Relaxed crystal structures

La2MgPdO6 (P21/c), relaxed in r2SCAN+rVV10:
{"group": "P2_1/c", "cell": {"a": 5.568, "b": 5.578, "c": 9.629, "beta": 125.27}, "sites": [["La", "4e", 0.2575, 0.036, 0.7499], ["Mg", "2a", 0, 0, 0], ["Pd", "2d", 0.5, 0, 0.5], ["O", "4e", 0.1742, 0.0147, 0.2527], ["O", "4e", 0.2593, 0.7116, 0.0423], ["O", "4e", 0.3319, 0.2163, 0.0423]]}

La2MgTiO6 (P21/c), relaxed in r2SCAN+rVV10:
{"group": "P2_1/c", "cell": {"a": 5.546, "b": 5.562, "c": 9.597, "beta": 125.22}, "sites": [["La", "4e", 0.2558, 0.0303, 0.7495], ["Mg", "2a", 0, 0, 0], ["Ti", "2d", 0.5, 0, 0.5], ["O", "4e", 0.1802, 0.0156, 0.2566], ["O", "4e", 0.2636, 0.7101, 0.0399], ["O", "4e", 0.3318, 0.2218, 0.0413]]}

BaLa2MgO5 (Immm), relaxed in r2SCAN+rVV10:
{"group": "Immm", "cell": {"a": 3.876, "b": 6.029, "c": 11.865}, "sites": [["Ba", "2a", 0, 0, 0], ["La", "4j", 0.5, 0, 0.2958], ["Mg", "2c", 0.5, 0.5, 0], ["O", "2d", 0.5, 0, 0.5], ["O", "8l", 0, 0.2414, 0.3588]]}

BaLa2MgO5 (I4/mcm), relaxed in r2SCAN+rVV10:
{"group": "I4/mcm", "cell": {"a": 6.885, "c": 11.594}, "sites": [["Ba", "4a", 0, 0, 0.25], ["La", "8h", 0.175, 0.675, 0], ["Mg", "4b", 0, 0.5, 0.25], ["O", "4c", 0, 0, 0], ["O", "16l", 0.3549, 0.8549, 0.1352]]}

La2MgNiO6 (R-3), relaxed in r2SCAN+rVV10:
{"group": "R-3", "cell": {"a": 5.454, "c": 13.138}, "sites": [["La", "6c", 0, 0, 0.2506], ["Mg", "3a", 0, 0, 0], ["Ni", "3b", 0, 0, 0.5], ["O", "18f", 0.0147, 0.4591, 0.2475]]}

CaLaMgTaO6 (P21), no spin, relaxed in r2SCAN+rVV10:
{"group": "P2_1", "cell": {"a": 5.528, "b": 5.617, "c": 9.629, "beta": 125.17}, "sites": [["La", "2a", 0.258, 0.04, 0.4999], ["Ca", "2a", 0.7414, 0.9576, 0.0029], ["Mg", "2a", 0.0061, 0.0024, 0.756], ["Ta", "2a", 0.4862, 0.0021, 0.2368], ["O", "2a", 0.1573, 0.0364, 0.004], ["O", "2a", 0.8238, 0.9848, 0.4933], ["O", "2a", 0.2577, 0.7029, 0.7939], ["O", "2a", 0.7391, 0.2963, 0.7047], ["O", "2a", 0.3521, 0.2135, 0.7976], ["O", "2a", 0.6589, 0.7829, 0.7011]]}
